Relaxed structures: Pnna GeAsSe(001) on P21/c TaON(100)

1 cell of GeAsSe(001) on 2 of TaON(100), with [100] along [010]; the film is strained by +1.6% and −1.2% in the plane and +0.2% along its normal. The learned potential PET-MAD placed the film on the substrate, for up to three pairs of terminations. DFT then relaxed up to 6 Å on each side of the interface, with the rest of the substrate held and the rest of the film rigid, and the same atoms of each slab alone.

The strained slab of Pnna GeAsSe(001) alone (16 As, 16 Ge and 16 Se atoms), relaxed in r2SCAN+rVV10:
48
Lattice="5.0313 0 0 0 10.3478 0 0 0 34.56" pbc="T T F"
Se 2.036 1.158 6.668
Se 0.235 4.395 6.669
As 2.787 7.074 6.954
As 4.514 8.824 6.955
Ge 1.136 2.776 8.129
Ge 3.419 0.186 8.344
Ge 3.883 5.365 8.345
Ge 1.135 7.948 8.568
As 4.513 1.897 9.74
As 2.79 3.655 9.741
Se 0.246 6.321 10.023
Se 2.025 9.578 10.021
Se 2.751 6.354 12.664
Se 4.555 9.521 12.653
As 2.006 1.862 12.873
As 0.287 3.655 12.877
Ge 3.659 7.941 14.151
Ge 0.918 0.172 14.306
Ge 1.365 5.345 14.318
Ge 3.66 2.762 14.475
As 0.289 7.046 15.75
As 2.003 8.836 15.754
Se 4.566 1.18 15.966
Se 2.761 4.345 15.97
Se 2.053 1.179 18.594
Se 0.248 4.348 18.585
As 2.805 7.04 18.805
As 4.52 8.833 18.806
Ge 1.144 2.764 20.081
Ge 3.886 5.347 20.241
Ge 3.437 0.169 20.252
Ge 1.145 7.934 20.405
As 4.521 1.867 21.681
As 2.801 3.656 21.683
Se 0.236 6.353 21.899
Se 2.045 9.515 21.902
Se 2.775 6.32 24.533
Se 4.527 9.577 24.532
As 1.994 1.89 24.822
As 0.278 3.666 24.823
Ge 3.651 7.95 25.991
Ge 0.889 0.186 26.21
Ge 1.381 5.371 26.215
Ge 3.65 2.779 26.424
As 0.273 7.074 27.605
As 1.997 8.827 27.6
Se 4.556 1.175 27.893
Se 2.748 4.38 27.896
